Relaxed structures: Pm-3m TiRe(100) on Fm-3m PbPo(100)

5 cells of TiRe(100) on 2 of PbPo(100), with [02-1] along [001]; the film is strained by −4.2% and −4.2% in the plane and +4.1% along its normal. The learned potential PET-MAD placed the film on the substrate, for up to three pairs of terminations. DFT then relaxed up to 6 Å on each side of the interface, with the rest of the substrate held and the rest of the film rigid, and the same atoms of each slab alone.

The interface (14 Pb, 14 Po, 20 Re and 20 Ti atoms), relaxed in r2SCAN+rVV10:
68
Lattice="4.6911 4.6911 0 -4.6911 4.6911 0 0 0 48" pbc="T T F"
Po 2.334 2.355 7.372
Po 2.334 7.046 7.372
Pb -0.022 4.709 7.579
Pb 4.669 4.709 7.579
Pb 2.337 2.351 10.562
Pb 2.337 7.042 10.562
Po -0.013 4.696 10.667
Po 4.678 4.696 10.667
Pb 0 0 14.034
Po -2.346 2.346 14.034
Po 2.346 2.346 14.034
Pb 0 4.691 14.034
Po 0 0 17.352
Pb -2.346 2.346 17.352
Pb 2.346 2.346 17.352
Po 0 4.691 17.352
Pb 0 0 20.669
Po -2.346 2.346 20.669
Po 2.346 2.346 20.669
Pb 0 4.691 20.669
Pb 2.207 2.375 23.85
Pb -2.447 2.469 23.878
Po -0.094 4.735 23.904
Po 4.559 4.658 23.951
Pb -0.027 2.23 26.979
Pb -3.286 3.405 27.191
Po 2.018 4.877 27.364
Po -1.451 6.045 27.54
Re -0.063 4.007 29.385
Re 3.54 5.818 29.449
Re 2.227 3.027 29.545
Re -3.534 5.114 29.46
Re 0.563 6.605 29.511
Ti -2.257 3.059 31.002
Ti -1.357 5.838 31.101
Ti 1.505 4.952 31.239
Ti -0.424 8.625 31.157
Ti 0.512 2.14 31.288
Re 2.416 3.033 32.749
Re -0.43 4.009 32.743
Re -3.223 4.902 32.711
Re 0.547 6.804 32.715
Re 3.352 5.875 32.756
Ti -1.349 5.859 34.344
Ti -0.401 8.666 34.342
Ti 0.53 2.106 34.364
Ti -2.283 3.051 34.352
Ti 1.471 4.929 34.358
Re 2.409 3.047 35.961
Re -0.405 3.985 35.961
Re -3.22 4.923 35.961
Re 3.348 5.862 35.961
Re 0.533 6.8 35.961
Ti 0.534 2.111 37.567
Ti -2.281 3.049 37.567
Ti 1.472 4.926 37.567
Ti -1.342 5.864 37.567
Ti -0.404 8.679 37.567
Re 2.408 3.048 39.206
Re -0.406 3.986 39.206
Re -3.221 4.924 39.206
Re 3.346 5.862 39.206
Re 0.532 6.801 39.206
Ti 0.535 2.111 40.707
Ti -2.28 3.049 40.707
Ti 1.473 4.925 40.707
Ti -1.342 5.864 40.707
Ti -0.404 8.678 40.707

The strained slab of Pm-3m TiRe(100) alone (20 Re and 20 Ti atoms), relaxed in r2SCAN+rVV10:
40
Lattice="4.6911 4.6911 0 -4.6911 4.6911 0 0 0 25.6" pbc="T T F"
Re 3.229 5.905 7.126
Re 2.182 3.459 7.227
Re -0.42 3.659 7.228
Re -3.707 4.861 7.228
Re 0.783 6.945 7.227
Ti -1.463 5.903 8.641
Ti 0.443 2.119 8.9
Ti -2.37 3.118 8.9
Ti 1.323 4.997 8.9
Ti -0.556 8.689 8.898
Re 2.294 3.075 10.434
Re -0.529 4.041 10.434
Re -3.326 4.968 10.434
Re 0.399 6.838 10.433
Re 3.228 5.904 10.472
Ti 0.422 2.149 12.059
Ti -2.4 3.098 12.059
Ti 1.342 4.967 12.059
Ti -1.463 5.903 12.052
Ti -0.527 8.709 12.059
Re 2.29 3.089 13.66
Re -0.525 4.027 13.66
Re -3.34 4.965 13.66
Re 3.228 5.904 13.66
Re 0.413 6.842 13.66
Ti 0.415 2.153 15.266
Ti -2.4 3.091 15.266
Ti 1.353 4.968 15.266
Ti -1.462 5.906 15.266
Ti -0.524 8.72 15.266
Re 2.289 3.089 16.905
Re -0.526 4.028 16.905
Re -3.341 4.966 16.905
Re 3.227 5.904 16.905
Re 0.412 6.842 16.905
Ti 0.415 2.152 18.406
Ti -2.4 3.091 18.406
Ti 1.353 4.967 18.406
Ti -1.461 5.905 18.406
Ti -0.523 8.72 18.406

The interface (14 Pb, 14 Po, 20 Re and 20 Ti atoms), relaxed in r2SCAN+rVV10:
68
Lattice="4.6911 4.6911 0 -4.6911 4.6911 0 0 0 48" pbc="T T F"
Po 2.334 2.355 7.326
Po 2.334 7.046 7.326
Pb -0.022 4.709 7.533
Pb 4.669 4.709 7.533
Pb 2.337 2.351 10.515
Pb 2.337 7.042 10.515
Po -0.013 4.696 10.621
Po 4.678 4.696 10.621
Pb 0 0 13.988
Po -2.346 2.346 13.988
Po 2.346 2.346 13.988
Pb 0 4.691 13.988
Po 0 0 17.305
Pb -2.346 2.346 17.305
Pb 2.346 2.346 17.305
Po 0 4.691 17.305
Pb 0 0 20.622
Po -2.346 2.346 20.622
Po 2.346 2.346 20.622
Pb 0 4.691 20.622
Pb 2.283 6.985 23.808
Pb 2.279 2.365 23.851
Po 4.646 4.645 23.89
Po -0.112 4.67 23.867
Pb 0.413 3.431 27.076
Pb -4.13 5.023 27.163
Po 2.207 6.238 27.279
Po -1.258 6.933 27.299
Ti -0.91 2.34 29.621
Ti 2.823 4.217 29.556
Ti -0.02 5.178 29.551
Ti -2.795 6.097 29.644
Ti 0.998 7.899 29.567
Re 0.002 0.439 31.102
Re 0.951 3.287 31.114
Re -1.871 4.204 31.109
Re 1.879 6.081 31.135
Re -0.933 7.024 31.133
Ti -0.929 2.332 32.76
Ti 2.818 4.208 32.754
Ti -0.002 5.14 32.759
Ti -2.821 6.08 32.761
Ti 0.939 7.962 32.758
Re -0.002 0.452 34.381
Re 0.938 3.27 34.381
Re -1.878 4.206 34.38
Re 1.875 6.083 34.378
Re -0.94 7.019 34.378
Ti -0.94 2.33 35.972
Ti 2.813 4.206 35.972
Ti -0.002 5.144 35.972
Ti -2.816 6.082 35.972
Ti 0.937 7.959 35.972
Re -0.003 0.453 37.588
Re 0.935 3.268 37.588
Re -1.879 4.206 37.588
Re 1.873 6.082 37.588
Re -0.941 7.02 37.588
Ti -0.94 2.33 39.177
Ti 2.812 4.207 39.177
Ti -0.002 5.145 39.177
Ti -2.817 6.083 39.177
Ti 0.936 7.96 39.177
Re -0.001 0.453 40.724
Re 0.937 3.267 40.724
Re -1.878 4.205 40.724
Re 1.875 6.082 40.724
Re -0.94 7.02 40.724

The strained slab of Pm-3m TiRe(100) alone (20 Re and 20 Ti atoms), relaxed in r2SCAN+rVV10:
40
Lattice="4.6911 4.6911 0 -4.6911 4.6911 0 0 0 25.6" pbc="T T F"
Ti -0.956 2.328 7.233
Ti 2.797 4.205 7.233
Ti -0.018 5.143 7.233
Ti -2.833 6.081 7.233
Ti 0.92 7.957 7.233
Re -0.021 0.451 8.712
Re 0.918 3.266 8.712
Re -1.897 4.204 8.712
Re 1.856 6.08 8.712
Re -0.959 7.018 8.712
Ti -0.96 2.327 10.384
Ti 2.793 4.204 10.384
Ti -0.021 5.142 10.384
Ti -2.836 6.08 10.384
Ti 0.917 7.957 10.384
Re -0.022 0.451 11.999
Re 0.917 3.265 11.999
Re -1.898 4.203 11.999
Re 1.855 6.08 11.999
Re -0.96 7.018 11.999
Ti -0.96 2.327 13.596
Ti 2.793 4.203 13.596
Ti -0.021 5.142 13.596
Ti -2.836 6.08 13.596
Ti 0.917 7.956 13.596
Re -0.023 0.45 15.212
Re 0.915 3.265 15.212
Re -1.899 4.203 15.212
Re 1.854 6.08 15.212
Re -0.961 7.018 15.212
Ti -0.96 2.328 16.801
Ti 2.793 4.204 16.801
Ti -0.022 5.142 16.801
Ti -2.837 6.08 16.801
Ti 0.916 7.957 16.801
Re -0.021 0.45 18.348
Re 0.917 3.264 18.348
Re -1.898 4.203 18.348
Re 1.855 6.079 18.348
Re -0.959 7.017 18.348
